Relaxed structures: Fm-3m Ni(111) on P63/mmc Sr(0001)

3 cells of Ni(111) on 1 of Sr(0001), with [11-2] along [11-20]; the film is strained by +0.6% and +0.6% in the plane and −0.7% along its normal. The learned potential PET-MAD placed the film on the substrate, for up to three pairs of terminations. DFT then relaxed up to 6 Å on each side of the interface, with the rest of the substrate held and the rest of the film rigid, and the same atoms of each slab alone.

The interface (Ni18Sr4), relaxed in r2SCAN+rVV10:
22
Lattice="4.2755 0 0 -2.1377 3.7027 0 0 0 38.4" pbc="T T F"
Sr 0.009 2.471 7.656
Sr 2.146 1.243 11.104
Sr -0.07 2.453 14.613
Sr 2.047 1.146 18.274
Ni 0.785 0.669 20.837
Ni 0.82 3.128 20.787
Ni 2.969 1.93 20.854
Ni 2.244 0.672 22.796
Ni 0.114 1.914 22.816
Ni 2.235 3.141 22.816
Ni 3.674 0.686 24.805
Ni 1.539 1.916 24.806
Ni -0.6 3.154 24.805
Ni 0.831 0.694 26.801
Ni 2.968 1.928 26.801
Ni 0.831 3.163 26.801
Ni 2.256 0.694 28.79
Ni 0.118 1.928 28.79
Ni 2.256 3.163 28.79
Ni 3.681 0.694 30.779
Ni 1.543 1.928 30.779
Ni -0.595 3.163 30.779

The strained slab of Fm-3m Ni(111) alone (Ni18), relaxed in r2SCAN+rVV10:
18
Lattice="4.2755 0 0 -2.1377 3.7027 0 0 0 23.04" pbc="T T F"
Ni 0.821 0.668 6.557
Ni 2.959 1.902 6.557
Ni 0.821 3.136 6.557
Ni 2.245 0.666 8.528
Ni 0.108 1.9 8.528
Ni 2.245 3.134 8.528
Ni 3.673 0.67 10.518
Ni 1.536 1.905 10.518
Ni -0.602 3.139 10.518
Ni 0.823 0.67 12.514
Ni 2.96 1.905 12.514
Ni 0.823 3.139 12.514
Ni 2.248 0.67 14.503
Ni 0.11 1.905 14.503
Ni 2.248 3.139 14.503
Ni 3.673 0.67 16.492
Ni 1.535 1.905 16.492
Ni -0.602 3.139 16.492
